Relaxed point defects in CuIn3Te2Sb2 (Cmm2)

Each is one defect in a periodic cell, named by the atoms that it adds and removes. Nearby atoms may have rearranged, and its site needn't be the most stable one. Unless it was free, the lattice is the bulk crystal's, which may come from another functional.

Cu in place of one In atom (Cu7In17Sb12Te12, charge -2), relaxed in r2SCAN+rVV10:
48
Lattice="0 9.0649 6.3254 0 -9.0649 6.3254 13.5545 4.5325 0" pbc="T T T"
Cu 0.049 -0.002 0.116
Te 11.385 4.539 1.496
Te 2.172 0.167 1.59
Cu 2.257 2.266 3.122
In 2.262 -2.176 3.205
In 6.74 -2.262 3.259
In 11.311 2.252 3.26
In 6.76 6.811 3.259
In 11.429 6.798 3.348
In 6.647 2.269 3.351
Sb 0.283 1.995 4.709
Sb 4.233 2.538 4.706
Sb 4.484 -2.498 4.902
Sb 0.019 -2.012 4.892
Sb 9.029 -2.02 4.873
Sb 9.014 2.015 4.858
Sb 4.494 6.549 4.891
Sb 9.059 7.05 4.853
In 4.483 0.097 5.999
In 0.029 4.441 5.996
In 0.11 -4.522 6.132
In 9.036 -4.534 6.107
In 9.031 4.535 6.073
In 4.411 9.059 6.133
Cu 4.503 4.449 6.348
Cu 13.531 4.623 6.349
Cu 4.466 -4.528 6.445
Cu 9.063 0.008 6.418
Cu 9.006 9.053 6.42
Te 6.689 -4.541 7.819
Te 2.161 -0.02 7.796
Te 6.845 0.004 7.781
Te 11.253 -0.018 7.814
Te 6.676 4.526 7.79
Te 11.375 4.539 7.801
Te 2.336 4.556 7.806
Te 6.818 9.081 7.822
Te 11.226 9.061 7.78
Te 2.343 -4.7 7.921
In 2.253 -2.345 9.526
In 2.257 2.264 9.553
In 6.761 2.256 9.573
In 11.326 2.256 9.584
In 11.309 6.815 9.578
Sb 0.029 -2.03 11.221
Sb 0.009 2.022 11.216
Sb 9.036 2.016 11.199
Sb 4.506 2.514 11.213

Cu in place of one In atom (Cu7In17Sb12Te12, charge -1, atomic moments summing to 0.6 μB), relaxed in r2SCAN+rVV10:
48
Lattice="0 9.0649 6.3254 0 -9.0649 6.3254 13.5545 4.5325 0" pbc="T T T"
Cu 0.049 0.006 0.119
Te 11.39 4.547 1.498
Te 2.198 0.155 1.572
Cu 2.25 2.269 3.076
In 2.251 -2.166 3.221
In 6.727 -2.274 3.25
In 6.59 2.248 3.316
In 11.26 2.261 3.251
In 6.808 6.802 3.252
In 11.481 6.819 3.316
Sb 0.326 2.009 4.77
Sb 4.186 2.526 4.763
Sb 4.476 -2.508 4.902
Sb 9.016 -2.031 4.866
Sb 8.96 2.006 4.855
Sb 13.538 2.53 4.867
Sb 4.53 6.539 4.867
Sb 9.108 7.054 4.854
In 4.488 0.059 6.043
In 0.023 4.48 6.041
In 0.076 -4.514 6.109
In 9.035 -4.535 6.114
In 9.033 4.531 6.057
In 4.441 9.051 6.107
Cu 4.465 -4.535 6.446
Cu 9.046 -0.003 6.405
Cu 0.029 0.055 6.371
Cu 4.473 4.48 6.367
Cu 9.018 9.062 6.407
Te 6.681 -4.546 7.821
Te 2.187 -0.03 7.834
Te 6.845 0.008 7.789
Te 11.237 -0.005 7.799
Te 6.668 4.511 7.769
Te 2.322 4.571 7.834
Te 11.392 4.553 7.776
Te 6.83 9.067 7.807
Te 11.221 9.056 7.786
Te 2.319 -4.683 7.903
In 2.264 -2.356 9.546
In 2.256 2.27 9.571
In 6.77 2.265 9.579
In 11.339 2.27 9.573
In 11.299 6.805 9.581
Sb 0.035 -2.021 11.223
Sb 0.001 2.022 11.218
Sb 9.052 2.024 11.192
Sb 4.511 2.514 11.216

In in place of one Te atom (Cu6In19Sb12Te11, charge -1), relaxed in r2SCAN+rVV10:
48
Lattice="0 9.0649 6.3254 0 -9.0649 6.3254 13.5545 4.5325 0" pbc="T T T"
In 2.143 -0.1 1.175
Te 11.255 4.526 1.568
In 2.07 2.081 2.946
In 2.183 -2.187 3.008
In 6.841 6.741 3.18
In 6.726 -2.278 3.268
In 6.706 2.192 3.267
In 11.304 2.226 3.337
In 11.329 6.827 3.328
Sb 4.329 2.433 4.718
Sb 4.385 -2.581 4.782
Sb 4.651 6.478 4.832
Sb 0.071 -6.989 4.897
Sb 0.051 -2.031 4.872
Sb 9.033 -2.031 4.881
Sb 0.043 2.016 4.9
Sb 8.995 1.985 4.891
Sb 9.042 7.06 4.888
Sb 0.155 7.016 4.979
In 4.476 -0.059 5.991
In 4.474 9.008 6.014
In 8.982 -4.561 6.062
In 0.026 -4.481 6.131
In 9.057 4.523 6.059
In 0.072 4.476 6.158
Cu 13.209 -4.496 6.285
Cu 4.511 4.411 6.315
Cu 4.498 -4.567 6.363
Cu 9.081 -0.021 6.449
Cu 13.537 4.511 6.415
Cu 9.051 9.051 6.469
Te 6.703 4.531 7.735
Te 6.675 -4.606 7.776
Te 2.344 -4.495 7.825
Te 2.18 -0.036 7.81
Te 6.839 -0.042 7.75
Te 2.393 4.4 7.83
Te 11.385 4.516 7.844
Te 6.831 9.027 7.783
Te 11.244 9.061 7.836
Te 11.25 0.022 7.869
In 6.858 2.263 9.478
In 2.387 -2.261 9.589
In 2.377 2.188 9.603
In 11.32 6.788 9.608
In 11.374 2.298 9.675
Sb 9.064 1.975 11.206
Sb 4.665 2.467 11.16

In in place of one Te atom (Cu6In19Sb12Te11, charge -3), relaxed in r2SCAN+rVV10:
48
Lattice="0 9.0649 6.3254 0 -9.0649 6.3254 13.5545 4.5325 0" pbc="T T T"
In 1.893 -0.001 1.154
Te 11.268 4.513 1.547
In 2.308 -1.955 3.073
In 2.358 1.947 3.076
In 6.808 6.751 3.246
In 6.726 -2.234 3.296
In 11.371 2.246 3.348
In 6.744 2.256 3.326
In 11.401 6.791 3.329
Sb 9.046 -2.051 4.842
Sb 4.449 -2.533 4.889
Sb 0.106 -2.061 4.919
Sb 0.127 2.027 4.904
Sb 9.05 2.027 4.912
Sb 4.458 2.555 4.91
Sb 4.592 6.633 4.896
Sb 9.077 7.061 4.876
In 4.522 0.006 6.046
In 0.072 -4.557 6.123
In 9.009 -4.554 6.085
In 0.07 4.524 6.117
In 9.08 4.554 6.109
Cu 13.234 -4.572 6.292
In 4.36 9.107 6.253
Cu 4.466 -4.565 6.401
Cu 8.983 -0.041 6.378
Cu 13.51 4.523 6.415
Cu 4.474 4.592 6.414
Cu 8.998 9.104 6.392
Te 11.19 -0.129 7.742
Te 6.663 -4.584 7.8
Te 2.178 -0.005 7.807
Te 6.845 -0.013 7.822
Te 6.703 4.603 7.768
Te 6.864 9.087 7.837
Te 11.203 9.168 7.758
Te 2.344 -4.547 7.902
Te 2.34 4.541 7.896
Te 11.368 4.526 7.876
In 11.345 2.135 9.516
In 6.805 2.322 9.517
In 11.35 6.905 9.55
In 2.335 -2.251 9.59
In 2.322 2.247 9.587
Sb 9.059 2.022 11.141
Sb 0.008 -2.048 11.163
Sb 0.02 1.995 11.202
Sb 4.603 2.48 11.178

In in place of one Te atom (Cu6In19Sb12Te11, charge -2, atomic moments summing to 0.5 μB), relaxed in r2SCAN+rVV10:
48
Lattice="0 9.0649 6.3254 0 -9.0649 6.3254 13.5545 4.5325 0" pbc="T T T"
In 2.01 -0.009 1.182
Te 11.272 4.521 1.567
In 2.233 -2.056 3.04
In 2.21 2.056 3.039
In 6.823 6.767 3.225
In 6.722 -2.24 3.284
In 6.727 2.247 3.299
In 11.364 6.815 3.33
In 11.338 2.24 3.355
Sb 4.41 -2.533 4.836
Sb 4.402 2.52 4.828
Sb 0.079 -2.044 4.91
Sb 9.035 -2.034 4.867
Sb 0.075 2.026 4.918
Sb 9.021 2.019 4.907
Sb 4.618 6.581 4.877
Sb 0.068 7.013 4.898
Sb 9.063 7.073 4.888
In 4.498 -0.005 6.023
In 0.052 -4.521 6.134
In 9.006 -4.549 6.081
In 0.065 4.506 6.143
In 9.068 4.55 6.088
In 4.406 9.084 6.146
Cu 13.243 -4.545 6.302
Cu 4.487 -4.536 6.39
Cu 9.021 -0.023 6.414
Cu 4.492 4.528 6.377
Cu 13.519 4.519 6.429
Cu 9.029 9.082 6.445
Te 6.679 -4.57 7.792
Te 11.212 -0.05 7.801
Te 2.178 -0.002 7.815
Te 6.838 -0.011 7.795
Te 6.705 4.584 7.76
Te 6.846 9.076 7.815
Te 11.226 9.114 7.814
Te 2.349 -4.499 7.869
Te 2.363 4.487 7.868
Te 11.369 4.528 7.868
In 6.832 2.311 9.507
In 2.36 -2.236 9.596
In 2.355 2.235 9.601
In 11.351 2.212 9.593
In 11.336 6.845 9.597
Sb 0.053 2.031 11.223
Sb 9.061 2.003 11.186
Sb 4.636 2.501 11.177

In in place of one Cu atom (Cu5In19Sb12Te12, charge +2), relaxed in r2SCAN+rVV10:
48
Lattice="0 9.0649 6.3254 0 -9.0649 6.3254 13.5545 4.5325 0" pbc="T T T"
Te 2.339 0.001 1.57
Te 11.212 4.534 1.573
In 6.762 -2.272 3.233
In 6.779 2.268 3.23
In 6.788 6.802 3.231
In 2.271 -2.341 3.303
In 11.277 2.195 3.317
In 2.275 2.338 3.318
In 11.283 6.879 3.303
Sb 4.537 -2.532 4.892
Sb 0.001 -1.981 4.874
Sb 8.993 -1.989 4.891
Sb 9 1.988 4.893
Sb 4.554 2.542 4.89
Sb 4.561 6.52 4.893
Sb 13.552 6.52 4.876
Sb 9.013 7.059 4.889
In 8.943 -4.535 5.998
In 4.533 0.006 6.036
In 9.015 4.525 6.038
In 4.61 9.068 5.998
In 13.551 0.105 6.187
In 13.553 8.967 6.188
Cu 4.536 -4.518 6.446
Cu 8.996 0.001 6.446
Cu 4.551 4.528 6.445
Cu 13.551 4.536 6.433
Cu 9.007 9.045 6.441
Te 2.357 -4.537 7.808
Te 6.703 -4.532 7.812
Te 2.188 0.005 7.771
Te 6.823 -0.005 7.81
Te 11.183 0.006 7.798
Te 2.366 4.529 7.8
Te 6.723 4.536 7.809
Te 11.361 4.53 7.774
Te 6.845 9.063 7.817
Te 11.187 9.072 7.802
In 2.39 -2.236 9.519
In 2.389 2.24 9.523
In 6.778 2.266 9.545
In 11.163 2.295 9.523
In 11.164 6.775 9.517
Sb 0.001 -2.275 11.006
Sb 13.552 6.813 11.006
Sb 8.995 1.978 11.222
Sb 4.557 2.553 11.22
In 13.552 4.535 12.595

Te in place of one Sb atom (Cu12In36Sb23Te25, charge +1), relaxed in r2SCAN+rVV10:
96
Lattice="0 9.0649 12.6509 0 -9.0649 12.6509 13.5545 -4.5325 6.3254" pbc="T T T"
Cu -0.001 -0.008 0.088
In 6.777 -2.264 3.249
In 2.266 -2.283 3.253
Sb 0 -1.989 4.848
Te 0.001 2.099 4.814
Sb 4.523 -2.547 4.873
In 4.521 -0.023 6.068
Cu 4.528 -4.545 6.431
Te 2.335 -4.526 7.793
Te 6.715 -4.526 7.798
Te 11.38 -4.538 7.798
Te 2.173 0.015 7.775
Te 6.851 0.007 7.801
In 11.177 -2.266 9.501
In 2.258 -6.792 9.572
In 6.777 -6.797 9.573
In 11.288 -6.817 9.579
In 2.257 -2.259 9.56
In 6.77 -2.264 9.571
In 2.255 2.245 9.59
In 6.778 2.272 9.575
Sb 0 -7.072 11.19
Sb 9.031 -7.079 11.199
Sb 4.517 -6.519 11.188
Sb 4.512 -2.525 11.195
Sb 0.002 -1.984 11.182
Sb 9.02 -2.003 11.232
Sb 0 1.993 11.212
Sb 4.521 2.541 11.189
Sb 0.002 7.063 11.185
In 0.001 -4.53 12.343
In 9.03 -4.555 12.391
In 4.518 0.008 12.382
In 0 4.534 12.383
Cu 13.54 -4.505 12.71
Cu 9.026 -9.077 12.756
Cu 4.519 -4.531 12.751
Cu -0.001 -0.011 12.757
Cu 9.032 0.007 12.761
Cu 4.528 4.525 12.756
Te 2.174 -9.069 14.121
Te 6.84 -9.059 14.124
Te 11.219 -9.057 14.117
Te 2.317 -4.512 14.113
Te 6.702 -4.524 14.126
Te 11.37 -4.517 14.106
Te 2.189 0.01 14.12
Te 6.846 0.007 14.125
Te 11.218 -0.009 14.133
Te 2.333 4.537 14.113
Te 6.713 4.54 14.123
In 2.382 -6.8 15.828
In 11.297 -11.324 15.896
In 6.786 -6.797 15.896
In 11.299 -6.793 15.889
In 6.777 -2.26 15.901
In 11.3 -2.283 15.916
In 2.287 -2.249 15.899
In 2.257 2.275 15.9
In 6.783 2.275 15.901
In 11.288 2.286 15.904
Sb 9.039 -11.052 17.513
Sb 9.043 -7.058 17.521
Sb 4.526 -2.526 17.532
Sb 0.001 -1.96 17.479
Sb 9.034 -1.992 17.515
Sb 0.001 2.026 17.524
Sb 9.038 1.995 17.529
Sb 4.52 2.538 17.511
Sb 4.538 -6.536 17.559
In 9.037 -4.525 18.708
In 4.517 0.012 18.712
In 9.03 4.542 18.695
In 0 4.555 18.727
In 0.001 -4.415 18.799
Cu 9.035 -9.064 19.077
Cu 4.522 -4.525 19.087
Cu 0 0.015 19.072
Cu 9.026 -0.007 19.081
Te 11.237 -9.044 20.438
Te 11.365 -4.523 20.447
Te 2.186 0.01 20.444
Te 6.841 0.006 20.449
Te 11.222 0.004 20.437
Te 2.337 -4.544 20.46
Te 6.708 -4.525 20.451
In 11.268 -6.781 22.227
In 6.773 -2.258 22.229
In 11.299 -2.257 22.224
In 2.268 -2.247 22.227
Sb 9.037 -1.994 23.837
Sb 9.028 -7.059 23.858
Sb 4.518 -2.537 23.854
In 9.038 -4.52 25.038
In 4.526 0.009 25.019
Te 11.368 -4.524 26.769

Sb in place of one Te atom (Cu12In36Sb25Te23, charge -1), relaxed in r2SCAN+rVV10:
96
Lattice="0 9.0649 12.6509 0 -9.0649 12.6509 13.5545 -4.5325 6.3254" pbc="T T T"
In 2.289 -2.148 3.178
In 6.749 -2.244 3.268
Sb 4.488 -2.546 4.876
Sb 0.042 -2.004 4.858
Sb 0.042 2.005 4.873
In 4.524 0.002 6.039
Cu 4.518 -4.543 6.429
Cu 13.506 -4.54 6.418
Cu 0.004 -0.008 6.416
Te 2.328 -4.535 7.803
Te 6.7 -4.526 7.799
Te 11.336 -4.53 7.804
Te 2.19 0.005 7.796
Te 6.843 0.003 7.803
In 2.269 -6.799 9.594
In 6.781 -6.792 9.579
In 11.318 -6.793 9.597
In 2.27 -2.263 9.574
In 6.772 -2.267 9.581
In 11.329 -2.269 9.592
In 2.26 2.266 9.577
In 6.774 2.268 9.578
Sb 9.043 -7.069 11.197
Sb 4.535 -6.558 11.198
Sb 4.52 -2.539 11.211
Sb 0.004 -2.012 11.189
Sb 9.043 -2.005 11.182
Sb 0.001 2.005 11.202
Sb 4.518 2.549 11.199
In 0.022 -4.542 12.398
In 9.04 -4.534 12.387
In 4.51 0.006 12.375
In 0.015 4.543 12.393
Cu 0.002 -0.012 12.741
Cu 9.02 -0.013 12.745
Cu 9.025 -9.071 12.751
Cu 4.521 -4.554 12.754
Cu 4.51 4.551 12.753
Sb 2.104 -9.058 14.056
Te 6.842 -9.059 14.118
Te 11.219 -9.051 14.111
Te 2.337 -4.539 14.142
Te 6.711 -4.538 14.128
Te 11.373 -4.531 14.126
Te 2.186 0.004 14.126
Te 6.837 0.002 14.124
Te 11.212 -0.008 14.11
Te 2.327 4.548 14.139
Te 6.702 4.549 14.128
In 2.285 -6.912 15.833
In 11.3 -11.309 15.894
In 6.762 -6.814 15.915
In 11.293 -6.8 15.902
In 2.26 -2.277 15.891
In 6.771 -2.272 15.903
In 11.3 -2.267 15.899
In 2.248 2.281 15.891
In 6.776 2.274 15.899
In 11.289 2.25 15.892
Sb 13.547 -11.605 17.52
Sb 9.032 -11.064 17.509
Sb 9.036 -7.069 17.525
Sb 4.496 -6.52 17.515
Sb 4.514 -2.536 17.529
Sb 0.002 -2.005 17.516
Sb 9.037 -2 17.514
Sb 0 2.003 17.529
Sb 9.031 2.004 17.524
Sb 4.512 2.536 17.512
Sb 13.543 2.538 17.506
In 0.004 -4.541 18.706
In 9.042 -4.535 18.707
In 4.514 0.003 18.709
In 0.002 4.545 18.704
In 9.024 4.54 18.715
Cu 9.03 -9.075 19.079
Cu 4.529 -4.54 19.084
Cu 9.029 -0.006 19.075
Te 11.228 -9.067 20.448
Te 6.721 -4.529 20.45
Te 2.183 0.005 20.449
Te 6.844 0.005 20.449
Te 11.224 0.012 20.447
Te 2.334 -4.526 20.453
Te 11.372 -4.529 20.451
In 11.295 -6.805 22.227
In 2.272 -2.263 22.241
In 6.766 -2.264 22.23
In 11.301 -2.257 22.226
Sb 9.035 -1.995 23.838
Sb 9.035 -7.064 23.853
Sb 4.529 -2.497 23.86
In 9.032 -4.526 25.039
In 4.419 0.008 25.136
Cu 13.549 -4.542 25.397
Te 11.361 -4.529 26.777
